Relaxed crystal structures

Ti4CNH2 (R-3m), relaxed in r2SCAN:
{"group": "R-3m", "cell": {"a": 3.041, "c": 28.952}, "sites": [["Ti", "6c", 0, 0, 0.1279], ["Ti", "6c", 0, 0, 0.3725], ["C", "3a", 0, 0, 0], ["N", "3b", 0, 0, 0.5], ["H", "6c", 0, 0, 0.2483]]}

Ti3Be2B4C2 (P-3m1), relaxed in r2SCAN:
{"group": "P-3m1", "cell": {"a": 3.03, "c": 11.571}, "sites": [["Ti", "1a", 0, 0, 0], ["Ti", "2c", 0, 0, 0.2825], ["B", "2d", "1/3", "2/3", 0.1363], ["B", "2d", "1/3", "2/3", 0.8576], ["C", "2d", "1/3", "2/3", 0.3947], ["Be", "2d", "1/3", "2/3", 0.559]]}

ScTi2B4C (R-3m), relaxed in PBEsol:
{"group": "R-3m", "cell": {"a": 3.063, "c": 27.425}, "sites": [["Sc", "3b", 0, 0, 0.5], ["Ti", "6c", 0, 0, 0.376], ["B", "6c", 0, 0, 0.1031], ["B", "6c", 0, 0, 0.2312], ["C", "3a", 0, 0, 0]]}

Ti4InB4C (R3m), relaxed in r2SCAN:
{"group": "R3m", "cell": {"a": 3.061, "c": 40.731}, "sites": [["C", "3a", 0, 0, 0], ["Ti", "3a", 0, 0, 0.3626], ["Ti", "3a", 0, 0, 0.6375], ["Ti", "3a", 0, 0, 0.4409], ["Ti", "3a", 0, 0, 0.5591], ["B", "3a", 0, 0, 0.071], ["B", "3a", 0, 0, 0.9288], ["B", "3a", 0, 0, 0.7368], ["B", "3a", 0, 0, 0.2635], ["In", "3a", 0, 0, 0.1667]]}

HfTiInC (P63mc), relaxed in PBEsol:
{"group": "P6_3mc", "cell": {"a": 3.205, "c": 14.373}, "sites": [["C", "2a", 0, 0, 0], ["Ti", "2b", "1/3", "2/3", 0.074], ["Hf", "2b", "1/3", "2/3", 0.4129], ["In", "2b", "1/3", "2/3", 0.7385]]}

Ti4In2BC (P-3m1), relaxed in r2SCAN:
{"group": "P-3m1", "cell": {"a": 3.172, "c": 14.307}, "sites": [["C", "1a", 0, 0, 0], ["B", "1b", 0, 0, 0.5], ["Ti", "2d", "1/3", "2/3", 0.0771], ["Ti", "2d", "1/3", "2/3", 0.4171], ["In", "2d", "1/3", "2/3", 0.7536]]}

Ti4CdInC2 (P-6m2), relaxed in r2SCAN:
{"group": "P-6m2", "cell": {"a": 3.109, "c": 14.311}, "sites": [["In", "1e", "2/3", "1/3", 0], ["Ti", "2h", "1/3", "2/3", 0.1699], ["C", "2g", 0, 0, 0.2481], ["Ti", "2i", "2/3", "1/3", 0.3264], ["Cd", "1d", "1/3", "2/3", 0.5]]}

Ti4InB2C2 (R3m), relaxed in r2SCAN:
{"group": "R3m", "cell": {"a": 3.078, "c": 38.585}, "sites": [["Ti", "3a", 0, 0, 0.0434], ["Ti", "3a", 0, 0, 0.959], ["Ti", "3a", 0, 0, 0.4371], ["Ti", "3a", 0, 0, 0.5651], ["B", "3a", 0, 0, 0.3353], ["B", "3a", 0, 0, 0.6672], ["C", "3a", 0, 0, 0.7434], ["C", "3a", 0, 0, 0.2595], ["In", "3a", 0, 0, 0.1678]]}
